Relaxed structures from a DFT study of Ni(tmeda)Cl adsorbed on Al/Ni-terminated NiAl(110)

They can include metastable forms and reference structures, such as a clean host or a free molecule. Learned potentials proposed many of the starting structures, and made any amorphous part.

A slab (Al56C6ClH16N2Ni57), relaxed in rev-vdW-DF2 with the first 56 atoms held:
138
Lattice="14.112 0 0 -4.704 11.6418 0 0 0 25" pbc="T T F"
Ni 0 0 6
Ni 7.056 0 6
Al 4.704 0.832 6
Al 11.76 0.832 6
Ni 2.352 1.663 6
Ni 9.408 1.663 6
Al 0 2.495 6
Al 7.056 2.495 6
Ni 4.704 3.326 6
Ni 11.76 3.326 6
Al 2.352 4.158 6
Al 9.408 4.158 6
Ni 0 4.989 6
Ni 7.056 4.989 6
Al -2.352 5.821 6
Al 4.704 5.821 6
Ni 2.352 6.652 6
Ni 9.408 6.652 6
Al 0 7.484 6
Al 7.056 7.484 6
Ni -2.352 8.316 6
Ni 4.704 8.316 6
Al 2.352 9.147 6
Al 9.408 9.147 6
Ni 0 9.979 6
Ni 7.056 9.979 6
Al -2.352 10.81 6
Al 4.704 10.81 6
Ni 3.528 0 8.037
Ni 10.584 0 8.037
Al 1.176 0.832 8.037
Al 8.232 0.832 8.037
Ni 5.88 1.663 8.037
Ni 12.936 1.663 8.037
Al 3.528 2.495 8.037
Al 10.584 2.495 8.037
Ni 1.176 3.326 8.037
Ni 8.232 3.326 8.037
Al -1.176 4.158 8.037
Al 5.88 4.158 8.037
Ni 3.528 4.989 8.037
Ni 10.584 4.989 8.037
Al 1.176 5.821 8.037
Al 8.232 5.821 8.037
Ni -1.176 6.652 8.037
Ni 5.88 6.652 8.037
Al 3.528 7.484 8.037
Al 10.584 7.484 8.037
Ni 1.176 8.316 8.037
Ni 8.232 8.316 8.037
Al -1.176 9.147 8.037
Al 5.88 9.147 8.037
Ni -3.528 9.979 8.037
Ni 3.528 9.979 8.037
Al 1.176 10.81 8.037
Al 8.232 10.81 8.037
Ni 2.37 1.676 10.013
Ni 4.704 3.325 10.043
Ni 11.766 3.315 10.045
Ni 7.049 4.978 10.039
Ni 2.358 6.657 10.035
Ni -2.34 8.316 10.036
Ni 4.708 8.31 10.045
Ni 0.008 9.978 10.046
Al 4.687 10.797 10.04
Ni 2.349 11.637 10.038
Al 4.709 0.831 10.068
Al 11.778 0.836 10.115
Ni 9.417 1.669 10.05
Al -0.009 2.48 10.112
Al 7.047 2.484 10.054
Al 2.36 4.168 10.052
Al 9.414 4.156 10.078
Ni -0.011 4.98 10.056
Al 4.704 5.819 10.068
Al 11.757 5.814 10.092
Ni 9.419 6.633 10.055
Al 0.009 7.486 10.062
Al 7.054 7.477 10.064
Al 2.354 9.144 10.069
Al 9.412 9.129 10.066
Ni 7.054 9.983 10.066
Al -2.339 10.815 10.056
Ni 9.4 11.625 10.11
Ni 5.797 11.586 11.946
Ni 5.874 1.66 11.997
Ni 8.169 3.31 11.972
Ni 1.242 3.353 11.976
Ni 3.53 4.99 11.995
Ni 5.87 6.641 11.997
Ni -1.142 6.695 11.988
Ni 1.185 8.325 11.999
Ni 8.227 8.289 11.992
Ni -3.503 9.981 11.961
Ni 3.526 9.967 11.994
Ni -1.147 11.637 11.994
Al 1.251 0.848 12.126
Ni 12.939 1.677 12.119
Ni 10.55 5.013 12.051
Al 8.203 0.819 12.172
Al 3.545 2.491 12.207
Al 10.538 2.495 12.179
Al -1.142 4.186 12.177
Al 5.86 4.156 12.194
Al 1.199 5.841 12.162
Al 8.217 5.82 12.157
Al 3.528 7.482 12.201
Al 10.588 7.494 12.188
Al 5.871 9.118 12.201
Al -1.167 9.157 12.199
Al 8.244 10.729 12.233
Al 1.187 10.808 12.205
Ni 11.506 3.744 13.965
Cl 12.953 0.329 14.206
H 8.241 3.534 14.543
H 0.659 3.987 14.59
H 9.378 1.482 14.812
H -0.591 5.996 14.78
H 8.869 5.038 15.264
H 0.088 2.485 15.357
C 8.759 3.956 15.416
N 10.088 3.331 15.549
C 0.135 3.576 15.464
N -1.234 4.129 15.54
C -1.141 5.604 15.646
H -2.138 6.063 15.633
C 9.904 1.869 15.694
H 10.87 1.356 15.756
H 8.149 3.769 16.322
H 0.703 3.838 16.378
H 9.302 1.646 16.597
H -0.613 5.889 16.577
H 12.396 2.481 16.739
C 12.226 3.567 16.748
C 10.747 3.875 16.759
H 10.579 4.962 16.773
H 10.277 3.461 17.673
H -1.405 3.97 17.662

A slab (Al56C6ClH16N2Ni57), relaxed in rev-vdW-DF2 with the first 56 atoms held:
138
Lattice="14.112 0 0 -4.704 11.6418 0 0 0 25" pbc="T T F"
Ni 0 0 6
Ni 7.056 0 6
Al 4.704 0.832 6
Al 11.76 0.832 6
Ni 2.352 1.663 6
Ni 9.408 1.663 6
Al 0 2.495 6
Al 7.056 2.495 6
Ni 4.704 3.326 6
Ni 11.76 3.326 6
Al 2.352 4.158 6
Al 9.408 4.158 6
Ni 0 4.989 6
Ni 7.056 4.989 6
Al -2.352 5.821 6
Al 4.704 5.821 6
Ni 2.352 6.652 6
Ni 9.408 6.652 6
Al 0 7.484 6
Al 7.056 7.484 6
Ni -2.352 8.316 6
Ni 4.704 8.316 6
Al 2.352 9.147 6
Al 9.408 9.147 6
Ni 0 9.979 6
Ni 7.056 9.979 6
Al -2.352 10.81 6
Al 4.704 10.81 6
Ni 3.528 0 8.037
Ni 10.584 0 8.037
Al 1.176 0.832 8.037
Al 8.232 0.832 8.037
Ni 5.88 1.663 8.037
Ni 12.936 1.663 8.037
Al 3.528 2.495 8.037
Al 10.584 2.495 8.037
Ni 1.176 3.326 8.037
Ni 8.232 3.326 8.037
Al -1.176 4.158 8.037
Al 5.88 4.158 8.037
Ni 3.528 4.989 8.037
Ni 10.584 4.989 8.037
Al 1.176 5.821 8.037
Al 8.232 5.821 8.037
Ni -1.176 6.652 8.037
Ni 5.88 6.652 8.037
Al 3.528 7.484 8.037
Al 10.584 7.484 8.037
Ni 1.176 8.316 8.037
Ni 8.232 8.316 8.037
Al -1.176 9.147 8.037
Al 5.88 9.147 8.037
Ni -3.528 9.979 8.037
Ni 3.528 9.979 8.037
Al 1.176 10.81 8.037
Al 8.232 10.81 8.037
Ni 7.071 0.024 10.026
Ni 14.111 0 10.042
Ni 9.407 1.669 10.043
Ni 11.737 3.312 10.019
Ni 7.047 5.001 10.045
Ni 9.387 6.652 10.03
Ni 4.719 8.331 10.025
Ni 7.06 9.981 10.046
Al 4.704 0.834 10.061
Al 11.758 0.827 10.069
Ni 2.336 1.671 10.055
Al -0.008 2.498 10.082
Al 7.054 2.51 10.065
Ni 4.697 3.346 10.053
Al 2.342 4.167 10.085
Al 9.391 4.156 10.058
Ni 0.018 5.015 10.108
Al 4.697 5.834 10.08
Al 11.741 5.811 10.05
Ni 2.321 6.644 10.112
Al -0.013 7.505 10.095
Al 7.055 7.491 10.071
Ni -2.346 8.313 10.065
Al 2.366 9.163 10.051
Al 9.408 9.15 10.071
Ni -0.006 9.97 10.06
Al -2.354 10.808 10.069
Al 4.715 10.822 10.059
Ni 10.582 0.003 12.002
Ni 12.906 1.644 12.003
Ni 5.905 1.687 11.993
Ni 1.153 3.295 12.022
Ni 8.231 3.339 12
Ni 3.559 5.004 12.011
Ni 10.528 4.974 11.98
Ni -1.27 6.616 12.021
Ni 5.893 6.677 12.002
Ni 8.223 8.328 12.001
Ni 1.24 8.402 12.028
Ni -3.52 9.973 12.001
Ni 3.559 10.028 11.983
Ni -1.187 11.614 11.992
Al 3.566 2.432 12.118
Al -1.238 4.133 12.104
Al 3.562 7.537 12.129
Al 10.543 7.481 12.144
Al 1.187 10.856 12.115
Al 1.165 0.815 12.197
Al 8.241 0.852 12.201
Al 10.573 2.494 12.204
Al 5.89 4.175 12.201
Al 8.217 5.833 12.21
Al 5.883 9.161 12.208
Al 8.236 10.809 12.203
Al 1.061 5.986 12.277
Al -1.162 9.122 12.28
Ni -0.105 7.628 13.942
Cl 1.931 4.661 14.013
H 11.836 5.142 14.595
H 1.884 10.281 14.622
H 10.917 7.222 14.837
H 2.912 8.237 14.803
H 0.22 10.571 15.214
H -0.671 4.725 15.271
C -1.587 5.309 15.433
C 1.172 10.069 15.431
N -1.255 6.748 15.514
N 0.969 8.609 15.53
H -2.353 8.584 15.598
H 2.211 6.881 15.716
C -2.522 7.501 15.658
C 2.299 7.973 15.675
H 12.038 4.975 16.371
H 1.593 10.465 16.377
H 11.099 7.252 16.62
H 2.8 8.34 16.593
H 0.404 6.203 16.672
C -0.407 6.946 16.712
C 0.155 8.346 16.741
H -0.658 9.086 16.767
H -0.992 6.749 17.633
H 0.765 8.5 17.653

A slab (Al56C6ClH16N2Ni57), relaxed in rev-vdW-DF2 with the first 56 atoms held:
138
Lattice="14.112 0 0 -4.704 11.6418 0 0 0 25" pbc="T T F"
Ni 0 0 6
Ni 7.056 0 6
Al 4.704 0.832 6
Al 11.76 0.832 6
Ni 2.352 1.663 6
Ni 9.408 1.663 6
Al 0 2.495 6
Al 7.056 2.495 6
Ni 4.704 3.326 6
Ni 11.76 3.326 6
Al 2.352 4.158 6
Al 9.408 4.158 6
Ni 0 4.989 6
Ni 7.056 4.989 6
Al -2.352 5.821 6
Al 4.704 5.821 6
Ni 2.352 6.652 6
Ni 9.408 6.652 6
Al 0 7.484 6
Al 7.056 7.484 6
Ni -2.352 8.316 6
Ni 4.704 8.316 6
Al 2.352 9.147 6
Al 9.408 9.147 6
Ni 0 9.979 6
Ni 7.056 9.979 6
Al -2.352 10.81 6
Al 4.704 10.81 6
Ni 3.528 0 8.037
Ni 10.584 0 8.037
Al 1.176 0.832 8.037
Al 8.232 0.832 8.037
Ni 5.88 1.663 8.037
Ni 12.936 1.663 8.037
Al 3.528 2.495 8.037
Al 10.584 2.495 8.037
Ni 1.176 3.326 8.037
Ni 8.232 3.326 8.037
Al -1.176 4.158 8.037
Al 5.88 4.158 8.037
Ni 3.528 4.989 8.037
Ni 10.584 4.989 8.037
Al 1.176 5.821 8.037
Al 8.232 5.821 8.037
Ni -1.176 6.652 8.037
Ni 5.88 6.652 8.037
Al 3.528 7.484 8.037
Al 10.584 7.484 8.037
Ni 1.176 8.316 8.037
Ni 8.232 8.316 8.037
Al -1.176 9.147 8.037
Al 5.88 9.147 8.037
Ni -3.528 9.979 8.037
Ni 3.528 9.979 8.037
Al 1.176 10.81 8.037
Al 8.232 10.81 8.037
Ni 2.369 1.677 10.027
Ni 9.415 1.666 10.032
Ni 4.703 3.326 10.044
Ni 11.761 3.323 10.041
Ni -0.005 4.993 10.045
Ni 7.039 4.97 10.02
Ni 2.343 6.65 10.038
Ni 9.423 6.658 10.042
Ni 0.008 9.979 10.041
Ni 2.352 11.639 10.03
Ni 9.408 11.633 10.046
Al 4.713 0.834 10.068
Al 11.772 0.826 10.055
Al 0.005 2.499 10.068
Al 7.058 2.485 10.071
Al 2.348 4.161 10.07
Al 9.406 4.154 10.068
Al -2.351 5.824 10.071
Al 4.688 5.817 10.055
Al -0.007 7.486 10.074
Al 7.047 7.469 10.054
Ni -2.361 8.319 10.065
Ni 4.713 8.327 10.094
Al 2.347 9.139 10.056
Al 9.413 9.151 10.094
Ni 7.052 9.961 10.121
Al -2.337 10.818 10.059
Al 4.712 10.81 10.089
Ni 3.554 0.017 11.993
Ni 10.65 0.01 11.976
Ni 12.941 1.646 11.981
Ni 5.888 1.657 11.999
Ni 1.177 3.342 11.999
Ni 8.235 3.306 11.996
Ni 3.527 4.982 11.994
Ni 10.579 5 11.985
Ni 5.853 6.622 11.967
Ni -1.198 6.662 12.001
Ni 8.176 8.24 11.995
Ni 1.177 8.317 11.993
Ni -3.45 10.049 12.028
Ni 3.493 9.956 11.965
Al 1.2 0.865 12.129
Al 8.212 5.788 12.122
Al 8.252 0.816 12.177
Al 3.533 2.497 12.2
Al 10.592 2.496 12.197
Al 5.88 4.147 12.196
Al -1.181 4.154 12.192
Al 1.163 5.827 12.198
Al 3.505 7.459 12.19
Al 10.554 7.532 12.235
Al -1.155 9.155 12.196
Al 1.181 10.813 12.204
Al 8.3 10.755 12.235
Al 5.878 9.119 12.42
Ni 9.436 9.085 13.926
H 13.604 0.701 14.625
H 10.289 5.866 14.583
Cl 5.637 9.409 14.637
H 7.97 6.355 14.745
H -2.976 11.622 14.836
H -2.603 6.964 15.277
H 7.559 11.374 15.304
C 10.512 6.529 15.432
C 13.303 0.051 15.457
N 9.497 7.6 15.519
N 9.479 10.505 15.523
C 8.163 6.967 15.635
H 7.372 7.723 15.689
H -2.535 10.122 15.655
C -3.234 10.967 15.677
H 13.378 0.63 16.399
H 10.512 5.923 16.359
H 8.129 6.315 16.53
H 7.97 9.568 16.629
H -3.116 11.524 16.628
C 9.776 8.387 16.744
C 9.059 9.713 16.704
H -3.249 8.537 16.809
H 9.473 7.813 17.642
H 9.259 10.283 17.633

A slab (Al56C6ClH16N2Ni57), relaxed in rev-vdW-DF2 with the first 56 atoms held:
138
Lattice="14.112 0 0 -4.704 11.6418 0 0 0 25" pbc="T T F"
Ni 0 0 6
Ni 7.056 0 6
Al 4.704 0.832 6
Al 11.76 0.832 6
Ni 2.352 1.663 6
Ni 9.408 1.663 6
Al 0 2.495 6
Al 7.056 2.495 6
Ni 4.704 3.326 6
Ni 11.76 3.326 6
Al 2.352 4.158 6
Al 9.408 4.158 6
Ni 0 4.989 6
Ni 7.056 4.989 6
Al -2.352 5.821 6
Al 4.704 5.821 6
Ni 2.352 6.652 6
Ni 9.408 6.652 6
Al 0 7.484 6
Al 7.056 7.484 6
Ni -2.352 8.316 6
Ni 4.704 8.316 6
Al 2.352 9.147 6
Al 9.408 9.147 6
Ni 0 9.979 6
Ni 7.056 9.979 6
Al -2.352 10.81 6
Al 4.704 10.81 6
Ni 3.528 0 8.037
Ni 10.584 0 8.037
Al 1.176 0.832 8.037
Al 8.232 0.832 8.037
Ni 5.88 1.663 8.037
Ni 12.936 1.663 8.037
Al 3.528 2.495 8.037
Al 10.584 2.495 8.037
Ni 1.176 3.326 8.037
Ni 8.232 3.326 8.037
Al -1.176 4.158 8.037
Al 5.88 4.158 8.037
Ni 3.528 4.989 8.037
Ni 10.584 4.989 8.037
Al 1.176 5.821 8.037
Al 8.232 5.821 8.037
Ni -1.176 6.652 8.037
Ni 5.88 6.652 8.037
Al 3.528 7.484 8.037
Al 10.584 7.484 8.037
Ni 1.176 8.316 8.037
Ni 8.232 8.316 8.037
Al -1.176 9.147 8.037
Al 5.88 9.147 8.037
Ni -3.528 9.979 8.037
Ni 3.528 9.979 8.037
Al 1.176 10.81 8.037
Al 8.232 10.81 8.037
Ni 7.064 0.001 10.033
Ni 14.102 -0.001 10.029
Ni 2.35 1.671 10.028
Ni 9.407 1.653 10.038
Ni 4.701 3.326 10.048
Ni -0.013 4.977 10.043
Ni 7.041 4.98 10.027
Ni 2.375 6.659 10.02
Ni 9.418 6.65 10.047
Ni 4.712 8.315 10.047
Ni 7.062 9.976 10.045
Al 4.711 0.836 10.055
Al 11.757 0.833 10.076
Al -0.007 2.491 10.069
Al 7.053 2.49 10.066
Ni 11.76 3.336 10.064
Al 9.397 4.145 10.059
Al 2.354 4.159 10.067
Al 4.707 5.82 10.071
Al 11.754 5.817 10.095
Al 0.016 7.488 10.054
Al 7.056 7.481 10.069
Ni -2.334 8.312 10.123
Al 9.413 9.136 10.054
Al 2.363 9.156 10.056
Ni -0.014 9.976 10.095
Al -2.355 10.807 10.092
Al 4.711 10.807 10.071
Ni 3.566 0.034 11.968
Ni 5.878 1.666 11.993
Ni 12.933 1.679 11.999
Ni 1.161 3.329 11.98
Ni 8.21 3.306 11.993
Ni 10.49 4.94 12.03
Ni 3.538 4.986 11.996
Ni -1.082 6.67 11.996
Ni 5.874 6.651 11.999
Ni 1.212 8.332 11.968
Ni 8.257 8.307 11.983
Ni -3.563 9.924 11.976
Ni 3.542 9.971 11.994
Ni 5.88 11.629 12.002
Al 1.213 5.827 12.12
Al 8.195 5.809 12.13
Al 1.173 0.821 12.169
Al 8.231 0.824 12.199
Al 3.516 2.499 12.196
Al 10.569 2.473 12.19
Al -1.213 4.195 12.236
Al 5.877 4.154 12.202
Al 10.616 7.399 12.237
Al 3.537 7.483 12.201
Al 5.899 9.139 12.198
Al 1.211 10.822 12.185
Al 8.237 10.813 12.2
Al -1.147 9.135 12.404
Ni -2.296 5.768 13.928
H 0.534 4.003 14.578
H 8.88 7.273 14.635
Cl -1.431 9.498 14.608
H 8.884 4.917 14.821
H 0.739 6.366 14.755
H -0.87 3.151 15.271
H 10.214 8.246 15.319
C -0.165 3.98 15.427
N -0.898 5.261 15.517
N 10.448 6.149 15.528
C 9.59 7.354 15.469
C 0.093 6.356 15.643
H 10.166 4.035 15.655
C 9.577 4.961 15.67
H -0.402 7.332 15.696
H 0.414 3.803 16.354
H 9.016 7.458 16.411
H 0.72 6.197 16.542
H 9 5.018 16.614
C -1.736 5.213 16.74
C 11.326 6.294 16.714
H -2.321 7.29 16.659
H 11.908 4.219 16.788
H -1.1 5.316 17.641
H 10.719 6.259 17.642

A slab (Al56C6ClH16N2Ni57), relaxed in rev-vdW-DF2 with the first 56 atoms held:
138
Lattice="14.112 0 0 -4.704 11.6418 0 0 0 25" pbc="T T F"
Ni 0 0 6
Ni 7.056 0 6
Al 4.704 0.832 6
Al 11.76 0.832 6
Ni 2.352 1.663 6
Ni 9.408 1.663 6
Al 0 2.495 6
Al 7.056 2.495 6
Ni 4.704 3.326 6
Ni 11.76 3.326 6
Al 2.352 4.158 6
Al 9.408 4.158 6
Ni 0 4.989 6
Ni 7.056 4.989 6
Al -2.352 5.821 6
Al 4.704 5.821 6
Ni 2.352 6.652 6
Ni 9.408 6.652 6
Al 0 7.484 6
Al 7.056 7.484 6
Ni -2.352 8.316 6
Ni 4.704 8.316 6
Al 2.352 9.147 6
Al 9.408 9.147 6
Ni 0 9.979 6
Ni 7.056 9.979 6
Al -2.352 10.81 6
Al 4.704 10.81 6
Ni 3.528 0 8.037
Ni 10.584 0 8.037
Al 1.176 0.832 8.037
Al 8.232 0.832 8.037
Ni 5.88 1.663 8.037
Ni 12.936 1.663 8.037
Al 3.528 2.495 8.037
Al 10.584 2.495 8.037
Ni 1.176 3.326 8.037
Ni 8.232 3.326 8.037
Al -1.176 4.158 8.037
Al 5.88 4.158 8.037
Ni 3.528 4.989 8.037
Ni 10.584 4.989 8.037
Al 1.176 5.821 8.037
Al 8.232 5.821 8.037
Ni -1.176 6.652 8.037
Ni 5.88 6.652 8.037
Al 3.528 7.484 8.037
Al 10.584 7.484 8.037
Ni 1.176 8.316 8.037
Ni 8.232 8.316 8.037
Al -1.176 9.147 8.037
Al 5.88 9.147 8.037
Ni -3.528 9.979 8.037
Ni 3.528 9.979 8.037
Al 1.176 10.81 8.037
Al 8.232 10.81 8.037
Ni 7.061 0.003 10.032
Ni 2.338 1.646 10.03
Ni 9.409 1.667 10.044
Ni 11.753 3.326 10.04
Al 2.333 4.145 10.044
Ni -0.015 4.986 10.036
Al 7.071 7.496 10.04
Ni -2.341 8.313 10.035
Ni 0.004 9.971 10.041
Ni 7.072 9.993 10.025
Ni -4.701 11.64 10.042
Al 4.7 0.822 10.064
Al 11.763 0.836 10.072
Al -0.009 2.491 10.067
Al 7.061 2.503 10.075
Ni 4.714 3.328 10.05
Al 9.403 4.162 10.065
Ni 7.065 4.998 10.062
Al 4.709 5.815 10.119
Al 11.753 5.819 10.068
Ni 9.395 6.638 10.054
Ni 2.374 6.656 10.085
Al 0.005 7.476 10.066
Ni 4.689 8.297 10.087
Al 2.357 9.146 10.073
Al 9.42 9.147 10.059
Al -2.349 10.802 10.073
Al 4.714 10.812 10.063
Ni 10.588 0.013 11.995
Ni 5.878 1.652 11.971
Ni 12.938 1.664 12.001
Ni 1.155 3.308 11.991
Ni 8.254 3.365 11.998
Ni 3.403 4.92 11.998
Ni 10.549 4.981 11.988
Ni -1.184 6.649 11.989
Ni 6.006 6.728 11.991
Ni 1.194 8.299 11.98
Ni 8.251 8.303 11.975
Ni -3.53 9.974 11.998
Ni 3.55 9.98 11.973
Ni -1.173 11.623 11.997
Al 3.509 2.465 12.141
Al 10.592 7.486 12.134
Al 1.175 0.822 12.197
Al 8.231 0.841 12.188
Al 10.582 2.498 12.2
Al -1.194 4.158 12.19
Al 5.888 4.165 12.186
Al 1.136 5.808 12.189
Al -1.164 9.136 12.197
Al 5.917 9.179 12.159
Al 1.188 10.801 12.19
Al 8.237 10.807 12.19
Al 3.575 7.449 12.381
Al 8.24 5.832 12.611
Ni 4.856 5.565 13.799
H 5.974 2.711 14.689
H 7.574 3.962 14.743
Cl 3.811 7.509 14.702
H 10.296 6.736 14.787
H 8.358 8.036 14.78
H 10.214 4.96 14.872
N 8.326 5.94 14.861
H 4.222 2.644 14.954
H 6.738 7.354 14.997
C 9.761 5.891 15.241
C 7.789 7.248 15.296
C 5.169 3.004 15.377
N 5.101 4.475 15.541
C 7.658 4.746 15.517
H 3.016 4.445 15.9
C 6.323 4.95 16.247
H 8.369 4.363 16.264
H 9.861 5.952 16.34
H 5.329 2.521 16.36
C 3.935 4.744 16.422
H 7.896 7.381 16.388
H 6.158 6.002 16.508
H 3.877 5.811 16.655
H 6.379 4.395 17.205
H 4.03 4.162 17.359

A slab (Al56C6ClH16N2Ni57), relaxed in rev-vdW-DF2 with the first 56 atoms held:
138
Lattice="14.112 0 0 -4.704 11.6418 0 0 0 25" pbc="T T F"
Ni 0 0 6
Ni 7.056 0 6
Al 4.704 0.832 6
Al 11.76 0.832 6
Ni 2.352 1.663 6
Ni 9.408 1.663 6
Al 0 2.495 6
Al 7.056 2.495 6
Ni 4.704 3.326 6
Ni 11.76 3.326 6
Al 2.352 4.158 6
Al 9.408 4.158 6
Ni 0 4.989 6
Ni 7.056 4.989 6
Al -2.352 5.821 6
Al 4.704 5.821 6
Ni 2.352 6.652 6
Ni 9.408 6.652 6
Al 0 7.484 6
Al 7.056 7.484 6
Ni -2.352 8.316 6
Ni 4.704 8.316 6
Al 2.352 9.147 6
Al 9.408 9.147 6
Ni 0 9.979 6
Ni 7.056 9.979 6
Al -2.352 10.81 6
Al 4.704 10.81 6
Ni 3.528 0 8.037
Ni 10.584 0 8.037
Al 1.176 0.832 8.037
Al 8.232 0.832 8.037
Ni 5.88 1.663 8.037
Ni 12.936 1.663 8.037
Al 3.528 2.495 8.037
Al 10.584 2.495 8.037
Ni 1.176 3.326 8.037
Ni 8.232 3.326 8.037
Al -1.176 4.158 8.037
Al 5.88 4.158 8.037
Ni 3.528 4.989 8.037
Ni 10.584 4.989 8.037
Al 1.176 5.821 8.037
Al 8.232 5.821 8.037
Ni -1.176 6.652 8.037
Ni 5.88 6.652 8.037
Al 3.528 7.484 8.037
Al 10.584 7.484 8.037
Ni 1.176 8.316 8.037
Ni 8.232 8.316 8.037
Al -1.176 9.147 8.037
Al 5.88 9.147 8.037
Ni -3.528 9.979 8.037
Ni 3.528 9.979 8.037
Al 1.176 10.81 8.037
Al 8.232 10.81 8.037
Ni 0.004 0.007 10.038
Ni 7.054 0.005 10.04
Ni 2.356 1.669 10.046
Ni 9.417 1.653 10.027
Ni 11.764 3.326 10.033
Ni -0.002 4.994 10.041
Ni 7.044 4.98 10.029
Al 4.668 5.806 10.027
Ni 2.327 6.655 10.032
Ni -0.002 9.991 10.043
Al 4.706 0.844 10.079
Al 11.764 0.832 10.071
Al 0.003 2.498 10.073
Al 7.057 2.5 10.079
Ni 4.716 3.342 10.081
Al 2.347 4.156 10.073
Al 9.403 4.156 10.068
Al -2.351 5.828 10.058
Ni 9.423 6.665 10.062
Al -0.013 7.492 10.067
Al 7.064 7.495 10.06
Ni -2.371 8.311 10.058
Ni 4.706 8.325 10.067
Al 2.343 9.153 10.067
Al 9.418 9.159 10.058
Ni 7.047 9.972 10.075
Al -2.348 10.817 10.07
Al 4.702 10.815 10.071
Ni 5.749 6.729 11.874
Ni 3.526 0.018 12.002
Ni 5.883 1.695 12.01
Ni 12.937 1.676 11.997
Ni 1.171 3.332 12.003
Ni 8.235 3.313 11.989
Ni 3.506 4.999 11.994
Ni 10.609 5.013 11.968
Ni -1.205 6.653 11.984
Ni 1.147 8.333 11.99
Ni 8.291 8.346 11.96
Ni -3.53 9.975 11.988
Ni 3.522 9.997 11.985
Ni 5.877 11.64 11.99
Al 8.237 5.826 12.111
Al 1.175 0.834 12.195
Al 8.234 0.837 12.198
Al 3.528 2.51 12.204
Al 10.584 2.503 12.178
Al -1.178 4.164 12.195
Al 1.155 5.831 12.192
Al 3.461 7.505 12.166
Al -1.187 9.163 12.159
Al 1.173 10.831 12.197
Al 8.241 10.833 12.177
Al 5.9 4.229 12.314
Al 5.868 9.171 12.39
Al 10.596 7.496 12.537
Ni 6.699 5.995 13.843
H 9.584 5.614 14.301
Cl 6.132 8.417 14.604
N 10.55 7.429 14.796
H 8.702 3.819 14.901
H -1.657 6.494 14.876
H 8.923 8.806 14.885
H -3.57 9.525 14.885
H -1.624 8.271 14.97
C 9.832 6.168 15.225
C -2.167 7.373 15.296
C 9.941 8.691 15.277
H 7.077 3.331 15.406
N 7.465 5.395 15.632
C 7.922 3.986 15.655
H 10.564 5.542 15.756
H 8.144 7.322 16.029
C 8.561 6.31 16.074
H 5.507 4.895 16.25
H -2.158 7.325 16.4
H 9.935 8.735 16.381
C 6.337 5.532 16.584
H 6 6.575 16.613
H 8.308 3.725 16.66
H 8.785 6.089 17.137
H 6.647 5.218 17.599
